Crystal record: LaCoPoO6 (P312)

The starting structure is a guess, made by putting other elements into another crystal's structure, with its cell estimated from like compounds, by learned potentials and a fit to DFT's volumes.

We optimised the atoms and lattice with plane-wave PBEsol, keeping the symmetry. We then ran the hybrid HSE06 and the hybrid HISS on the result. For comparison we relaxed it with r2SCAN.

Computing times, on virtual CPUs of a shared AMD EPYC server
Method | k-points | One run
PBEsol | 6×6×5 | 50 s on 1 CPU
r2SCAN | 6×6×5 | 32 s on 1 CPU
HSE06 | 3×3×3 | 64 s on 1 CPU
HISS | 3×3×3 | 70 s on 1 CPU
One run is the wall time to compute the 9-atom cell from scratch, at fixed geometry with those k-points, plus any analysis of its bands, orbitals and charges, which differs between methods.

The properties listed below are for a state with no moment on Co. Spin-orbit coupling splits the 6p bands of Po by 2 eV or more, so the gaps, masses and densities of states of a method without it are rough. HISS is a doubly range-separated hybrid on PBE, with exact exchange only at middle range.

{"space_group": "P312 (No. 149)", "abc_angstrom": [5.209, 5.209, 5.171], "angles": [90, 90, 120], "sites": [["O", "6l", 0.0322, 0.6508, 0.289], ["Co", "1d", 0.3333, 0.6667, 0.5], ["La", "1a", 0, 0, 0], ["Po", "1f", 0.6667, 0.3333, 0.5]]}

La has 6 O at 2.42 Å; Co has 6 O at 1.88 Å; Po has 6 O at 2.10 Å.

Property | Method and value
Band gap (eV) | PBEsol gives 0.62, HSE06 gives 2.38, r2SCAN gives 1.27, HISS gives 3.18
Formation energy (eV/atom) | PBEsol gives −1.663, r2SCAN gives −1.791
Volume per atom (Å³) | PBEsol gives 13.50, r2SCAN gives 13.62
Bulk modulus (GPa) | PBEsol gives 140, r2SCAN gives 144
Harmonic-mean electron mass (m_e) | PBEsol gives 1.344, r2SCAN gives 1.133
Shear modulus (GPa) | PBEsol gives 53, r2SCAN gives 56
Debye temperature from elasticity (K) | PBEsol gives 389, r2SCAN gives 401

In PBEsol the gap is indirect; the valence edge is mainly Co d and O p; the conduction edge is mainly O p and Co d.

At 0 K, PBEsol finds no imaginary vibration at the zone centre.